Relaxed structures from a DFT study of these cases:
- the reaction C4H9S* → C4H9* + S* at a full inhibitor layer of butanethiol (bound by BuSH → C4H9S* + ½ H2; 5.7 per nm²) on bare Ru(0001)
- the reaction C4H9S* → C4H8 + SH* at a full inhibitor layer of butanethiol (bound by BuSH → C4H9S* + ½ H2; 5.7 per nm²) on bare Ru(0001)

They can include metastable forms and reference structures, such as a clean host or a free molecule. Learned potentials proposed many of the starting structures, and made any amorphous part.

A slab (C32H73Ru100S9), relaxed in r2SCAN+rVV10 with the first 50 atoms held:
214
Lattice="13.485 0 0 -6.7425 11.6784 0 0 0 30" pbc="T T F"
Ru 0 1.557 6
Ru 2.697 1.557 6
Ru 5.394 1.557 6
Ru 8.091 1.557 6
Ru 10.788 1.557 6
Ru -1.349 3.893 6
Ru 1.348 3.893 6
Ru 4.045 3.893 6
Ru 6.742 3.893 6
Ru 9.439 3.893 6
Ru -2.697 6.229 6
Ru 0 6.229 6
Ru 2.697 6.229 6
Ru 5.394 6.229 6
Ru 8.091 6.229 6
Ru -4.046 8.564 6
Ru -1.349 8.564 6
Ru 1.348 8.564 6
Ru 4.045 8.564 6
Ru 6.742 8.564 6
Ru -5.394 10.9 6
Ru -2.697 10.9 6
Ru 0 10.9 6
Ru 2.697 10.9 6
Ru 5.394 10.9 6
Ru 1.348 0.779 8.126
Ru 4.045 0.779 8.126
Ru 6.742 0.779 8.126
Ru 9.439 0.779 8.126
Ru 12.136 0.779 8.126
Ru 0 3.114 8.126
Ru 2.697 3.114 8.126
Ru 5.394 3.114 8.126
Ru 8.091 3.114 8.126
Ru 10.788 3.114 8.126
Ru -1.349 5.45 8.126
Ru 1.348 5.45 8.126
Ru 4.045 5.45 8.126
Ru 6.742 5.45 8.126
Ru 9.439 5.45 8.126
Ru -2.697 7.786 8.126
Ru 0 7.786 8.126
Ru 2.697 7.786 8.126
Ru 5.394 7.786 8.126
Ru 8.091 7.786 8.126
Ru -4.046 10.121 8.126
Ru -1.349 10.121 8.126
Ru 1.348 10.121 8.126
Ru 4.045 10.121 8.126
Ru 6.742 10.121 8.126
Ru 8.091 1.549 10.247
Ru 2.69 1.57 10.25
Ru 5.39 1.553 10.232
Ru 10.788 1.561 10.228
Ru -1.358 3.894 10.245
Ru 6.733 3.897 10.248
Ru -2.7 6.233 10.227
Ru -0.007 6.224 10.226
Ru 8.091 6.228 10.243
Ru -4.049 8.573 10.238
Ru -1.346 8.557 10.245
Ru 1.35 8.557 10.249
Ru 4.05 8.565 10.235
Ru -2.708 10.904 10.228
Ru 2.699 10.898 10.23
Ru 0.012 1.553 10.258
Ru 1.358 3.885 10.251
Ru 4.041 3.891 10.257
Ru 9.444 3.893 10.251
Ru 2.698 6.227 10.255
Ru 5.4 6.239 10.253
Ru 6.735 8.569 10.27
Ru -5.391 10.903 10.261
Ru 0.007 10.901 10.254
Ru 5.395 10.901 10.252
Ru 1.356 0.779 12.342
Ru 4.039 0.763 12.294
Ru 6.752 0.782 12.341
Ru 9.458 0.775 12.321
Ru 12.13 0.775 12.31
Ru -0.006 3.132 12.313
Ru 5.401 3.1 12.315
Ru 10.777 3.114 12.318
Ru 8.072 3.165 12.306
Ru -1.335 5.44 12.298
Ru 4.047 5.419 12.315
Ru 9.42 5.432 12.318
Ru 1.322 5.484 12.302
Ru 6.751 5.466 12.282
Ru -2.681 7.747 12.306
Ru -0.003 7.819 12.326
Ru 2.7 7.771 12.316
Ru 8.076 7.768 12.317
Ru -4.017 10.118 12.326
Ru -1.32 10.088 12.309
Ru 4.048 10.104 12.308
Ru 6.742 10.173 12.345
Ru 2.687 3.143 12.354
Ru 5.419 7.77 12.35
Ru 1.307 10.09 12.354
H 8.144 0.032 13.341
S 5.358 1.466 14.015
S -4.036 8.496 13.992
S 3.997 8.571 14.018
S 10.697 1.583 14.073
S -0.11 4.638 14.095
S -0.043 9.291 14.116
S 3.647 4.258 14.292
S 8.556 4.424 14.273
S -5.878 11.317 14.31
H 7.278 6.346 15.053
H 6.352 4.847 15.248
H 2.154 5.969 15.219
H -0.128 1.635 15.268
H 8.732 1.485 15.42
H -2.108 4.595 15.409
C 7.338 5.303 15.378
C -0.023 0.609 15.624
C 2.948 5.332 15.616
H 12.466 0.178 15.746
C 9.781 1.306 15.667
C -1.061 4.748 15.678
H -1.188 6.889 15.748
C 5.013 1.146 15.79
C -4.324 8.436 15.799
C 3.783 8.896 15.82
H 9.914 0.241 15.877
H 3.924 1.21 15.864
H 3.802 5.969 15.875
H 8.104 8.689 15.917
H 5.784 9.643 15.855
H 3.2 9.819 15.871
H 5.319 0.109 15.958
H -4.168 7.391 16.078
H 3.177 8.079 16.215
H -3.615 10.4 16.236
H -0.721 3.907 16.29
H 5.406 3.144 16.441
C -0.817 6.07 16.374
H -2.385 9.154 16.393
H 0.26 6.233 16.478
H 5.606 8.017 16.476
C 5.144 9.008 16.478
H 6.781 2.061 16.603
H 10.017 3.223 16.573
H 1.516 4.096 16.64
C -3.44 9.378 16.586
H 1.786 0.939 16.731
C 5.694 2.125 16.723
C 10.268 2.182 16.798
C 2.511 4.52 16.822
C 7.845 5.186 16.811
H 8.917 5.421 16.83
C 0.787 0.52 16.906
H 11.358 2.13 16.868
H 3.184 3.664 16.957
H 7.763 4.147 17.148
H -5.803 11.143 17.164
H 7.201 7.137 17.416
H -2.555 6.18 17.646
H 6.05 5.871 17.787
C -1.467 6.106 17.757
C 7.121 6.11 17.784
H 0.053 2.305 17.864
H 1.945 6.283 17.923
C 5.088 9.563 17.9
H 4.671 10.577 17.866
H 8.564 1.771 18.048
C 0.14 1.234 18.089
C 9.656 1.785 18.138
C 2.514 5.362 18.095
H -1.013 8.202 18.056
C -3.749 9.266 18.078
H 12.603 0.865 18.222
H 4.205 1.815 18.234
C 5.299 1.855 18.172
H -4.828 9.395 18.231
H -1.283 5.158 18.276
H 3.543 5.683 18.295
H 6.113 9.67 18.273
H 9.949 0.758 18.384
H -3.518 8.252 18.42
H 5.655 0.862 18.466
C -0.943 7.26 18.603
H 3.236 8.631 18.568
H -3.26 11.3 18.604
H -1.913 10.178 18.78
H 5.452 3.896 18.88
H 0.108 7.105 18.855
H 4.688 7.695 18.921
C 4.283 8.709 18.871
C -2.992 10.287 18.91
H 9.772 3.756 19.029
C 5.82 2.901 19.145
H 6.911 2.939 19.136
H 0.926 4.314 19.135
C 7.683 6.049 19.197
H 8.745 6.31 19.2
H 1.945 1.398 19.279
C 10.074 2.73 19.256
C 1.961 4.626 19.305
C 0.919 1.039 19.382
H 11.16 2.728 19.381
H 2.545 3.727 19.514
H -1.498 7.368 19.537
H 7.588 5.051 19.627
H -5.775 11.658 19.649
H 7.169 6.75 19.86
H 4.305 9.128 19.878
H -3.213 10.188 19.975
H 0.461 1.577 20.214
H 9.626 2.452 20.212
H 5.504 2.689 20.168
H 1.979 5.251 20.2

A slab (C32H73Ru100S9), relaxed in r2SCAN+rVV10 with the first 50 atoms held:
214
Lattice="13.485 0 0 -6.7425 11.6784 0 0 0 30" pbc="T T F"
Ru 0 1.557 6
Ru 2.697 1.557 6
Ru 5.394 1.557 6
Ru 8.091 1.557 6
Ru 10.788 1.557 6
Ru -1.349 3.893 6
Ru 1.348 3.893 6
Ru 4.045 3.893 6
Ru 6.742 3.893 6
Ru 9.439 3.893 6
Ru -2.697 6.229 6
Ru 0 6.229 6
Ru 2.697 6.229 6
Ru 5.394 6.229 6
Ru 8.091 6.229 6
Ru -4.046 8.564 6
Ru -1.349 8.564 6
Ru 1.348 8.564 6
Ru 4.045 8.564 6
Ru 6.742 8.564 6
Ru -5.394 10.9 6
Ru -2.697 10.9 6
Ru 0 10.9 6
Ru 2.697 10.9 6
Ru 5.394 10.9 6
Ru 1.348 0.779 8.126
Ru 4.045 0.779 8.126
Ru 6.742 0.779 8.126
Ru 9.439 0.779 8.126
Ru 12.136 0.779 8.126
Ru 0 3.114 8.126
Ru 2.697 3.114 8.126
Ru 5.394 3.114 8.126
Ru 8.091 3.114 8.126
Ru 10.788 3.114 8.126
Ru -1.349 5.45 8.126
Ru 1.348 5.45 8.126
Ru 4.045 5.45 8.126
Ru 6.742 5.45 8.126
Ru 9.439 5.45 8.126
Ru -2.697 7.786 8.126
Ru 0 7.786 8.126
Ru 2.697 7.786 8.126
Ru 5.394 7.786 8.126
Ru 8.091 7.786 8.126
Ru -4.046 10.121 8.126
Ru -1.349 10.121 8.126
Ru 1.348 10.121 8.126
Ru 4.045 10.121 8.126
Ru 6.742 10.121 8.126
Ru 5.394 1.56 10.238
Ru 8.096 1.55 10.223
Ru 10.788 1.56 10.238
Ru 9.448 3.888 10.246
Ru -2.699 6.23 10.235
Ru -0.006 6.222 10.235
Ru 5.394 6.241 10.234
Ru 8.079 6.233 10.242
Ru -4.051 8.57 10.237
Ru -1.343 8.552 10.244
Ru 4.052 8.567 10.237
Ru -2.702 10.902 10.244
Ru 0.01 10.904 10.241
Ru 2.704 10.902 10.234
Ru 0.012 1.555 10.261
Ru 2.691 1.568 10.255
Ru -1.356 3.891 10.252
Ru 1.358 3.885 10.254
Ru 4.042 3.896 10.26
Ru 6.728 3.903 10.251
Ru 2.695 6.231 10.263
Ru 1.353 8.556 10.252
Ru 6.738 8.566 10.259
Ru -5.391 10.91 10.256
Ru 5.397 10.9 10.258
Ru 1.348 0.787 12.347
Ru 4.045 0.762 12.3
Ru 6.791 0.771 12.297
Ru 9.441 0.778 12.288
Ru 12.124 0.781 12.318
Ru 0.005 3.129 12.323
Ru 5.399 3.083 12.33
Ru 8.092 3.146 12.292
Ru 10.777 3.119 12.33
Ru -1.349 5.446 12.315
Ru 4.05 5.427 12.319
Ru 9.439 5.432 12.297
Ru 1.326 5.471 12.316
Ru 6.761 5.466 12.324
Ru -2.672 7.756 12.297
Ru 0.012 7.814 12.321
Ru 2.701 7.766 12.328
Ru 5.418 7.776 12.331
Ru 8.08 7.785 12.32
Ru -4.017 10.12 12.316
Ru -1.34 10.112 12.295
Ru 1.346 10.123 12.312
Ru 4.047 10.122 12.319
Ru 6.751 10.169 12.338
Ru 2.694 3.142 12.361
S 5.42 1.436 14.001
S -4.002 8.513 13.985
S 4.069 8.563 14.021
S 10.683 1.547 14.078
S -0.103 4.663 14.081
S 0.076 9.308 14.095
S 7.938 4.592 14.155
H 9.238 5.297 14.17
S 3.697 4.216 14.272
S -5.862 11.267 14.289
H 8.708 0.968 15.317
H -0.284 1.405 15.406
H 2.072 5.694 15.36
C -0.124 0.352 15.646
C 9.767 0.94 15.583
H 10.755 4.415 15.587
H 1.377 8.033 15.63
C 2.924 5.101 15.701
H -2.221 6.091 15.67
H 6.165 7.462 15.71
H 6.38 9.197 15.678
H 5.649 11.527 15.658
H 3.327 11.569 15.653
C 5.131 1.369 15.81
C -4.076 8.53 15.81
C 4.35 8.591 15.845
C 0.497 8.663 15.78
H 4.063 1.577 15.929
C -0.624 4.675 15.859
H 3.715 5.777 16.04
H 8.36 8.7 16.049
H 5.314 0.327 16.087
C -2.054 5.1 16.109
H -3.808 7.516 16.113
H -0.347 8.027 16.07
H -2.162 9.472 16.09
H -3.531 10.568 16.106
H -0.447 3.659 16.224
C 5.817 8.396 16.169
H 3.98 9.557 16.2
H 7.048 2.206 16.318
H 5.734 3.363 16.295
H 3.716 7.806 16.258
H 1.769 3.447 16.444
H 0.079 5.348 16.356
C -3.192 9.583 16.444
H 1.642 10.325 16.5
C 5.995 2.34 16.589
H -0.088 10.527 16.643
C 10.082 1.716 16.841
H 9.643 2.717 16.768
C 2.576 4.104 16.792
C 0.72 9.798 16.765
H 1.561 0.717 16.933
H 11.165 1.853 16.928
C 0.62 0.153 16.957
H 3.441 3.453 16.961
H -5.842 10.776 17.054
H 8.998 4.798 17.361
C -2.346 5.092 17.611
C 6.086 8.376 17.674
H 9.438 6.446 17.78
H 7.167 8.431 17.838
H 5.945 6.234 17.862
H 2.069 7.631 17.929
H 8.462 0.927 18.019
H -2.083 4.105 18.009
C 9.686 5.4 17.961
H 1.378 5.464 17.974
C -3.254 9.489 17.968
H 12.321 0.044 18.147
C 9.553 1.01 18.088
H -0.422 1.629 18.128
C 5.821 2.154 18.095
C 2.203 4.758 18.119
H -1.682 5.805 18.116
H 5.662 9.275 18.139
H 3.189 11.658 18.102
C -0.195 0.557 18.179
C 0.77 9.346 18.224
H 4.752 2.143 18.341
H 4.461 7.077 18.312
H -2.763 8.564 18.297
H -4.302 9.4 18.279
H 6.202 1.168 18.383
C 5.551 7.125 18.357
H 2.912 9.093 18.435
H -1.579 10.795 18.391
H -3.138 11.61 18.357
H 3.052 5.353 18.47
H -0.141 8.779 18.452
H 7.572 3.31 18.622
C 1.996 8.512 18.568
H 6.065 4.213 18.713
C -2.631 10.691 18.658
H 0.935 3.173 18.872
C 6.519 3.238 18.9
H 0.745 10.233 18.867
H 9.482 5.198 19.015
C 1.815 3.741 19.182
C 9.944 1.714 19.38
H 9.597 2.749 19.385
H 2.625 3.026 19.353
H 5.839 7.083 19.409
C 0.512 0.236 19.487
H 1.479 0.739 19.545
H 11.029 1.73 19.502
H 1.968 8.164 19.603
H -6.049 10.839 19.573
H -2.692 10.612 19.746
H 6.467 3.044 19.973
H 1.585 4.219 20.136
H 9.516 1.216 20.253
H -0.078 0.546 20.353
